Relaxed surfaces of AlW2 (P4/nmm)

Miller indices refer to the conventional cell with roughly a = 3.1 Å, c = 9.4 Å. A slab's termination, or an adsorbate's site, needn't be the most stable one. Unless it was free, the lattice is the bulk crystal's, which may come from another functional.

A (001) slab (2 Al and 4 W atoms), relaxed in RPBE:
6
Lattice="3.2427 0 0 0 3.2427 0 0 0 22.3463" pbc="T T F"
Al 2.432 2.432 7.457
W 0.811 0.811 8.863
W 2.432 2.432 10.354
W 0.811 0.811 11.992
W 2.432 2.432 13.483
Al 0.811 0.811 14.889

A (001) slab with H added as an adsorbate (8 Al, 1 H and 16 W atoms), relaxed in RPBE with the first 12 atoms held:
25
Lattice="6.4854 0 0 0 6.4854 0 0 0 22.3463" pbc="T T F"
Al 2.432 2.432 6.207
Al 5.675 2.432 6.207
Al 2.432 5.675 6.207
Al 5.675 5.675 6.207
W 0.811 0.811 7.613
W 4.053 0.811 7.613
W 0.811 4.053 7.613
W 4.053 4.053 7.613
W 2.432 2.432 9.104
W 5.675 2.432 9.104
W 2.432 5.675 9.104
W 5.675 5.675 9.104
W 4.053 0.811 10.739
W 0.811 4.053 10.739
W 4.053 4.053 10.739
W 0.811 0.811 10.76
W 2.421 2.421 12.224
W 5.686 2.421 12.224
W 2.421 5.686 12.224
W 5.686 5.686 12.224
Al 4.054 0.811 13.64
Al 0.811 4.054 13.64
Al 4.053 4.053 13.618
Al 0.811 0.811 13.938
H 0.81 0.81 15.549

A (001) slab with H added as an adsorbate (8 Al, 1 H and 16 W atoms), relaxed in RPBE with the first 12 atoms held:
25
Lattice="6.4854 0 0 0 6.4854 0 0 0 22.3463" pbc="T T F"
Al 2.432 2.432 6.207
Al 5.675 2.432 6.207
Al 2.432 5.675 6.207
Al 5.675 5.675 6.207
W 0.811 0.811 7.613
W 4.053 0.811 7.613
W 0.811 4.053 7.613
W 4.053 4.053 7.613
W 2.432 2.432 9.104
W 5.675 2.432 9.104
W 2.432 5.675 9.104
W 5.675 5.675 9.104
W 0.817 0.817 10.738
W 4.047 0.817 10.738
W 0.817 4.047 10.738
W 4.047 4.047 10.738
W 5.675 2.432 12.242
W 2.432 5.675 12.242
W 5.675 5.675 12.153
W 2.432 2.432 12.36
Al 0.765 0.765 13.625
Al 4.099 0.765 13.625
Al 0.765 4.099 13.625
Al 4.099 4.099 13.625
H 2.432 2.432 14.155
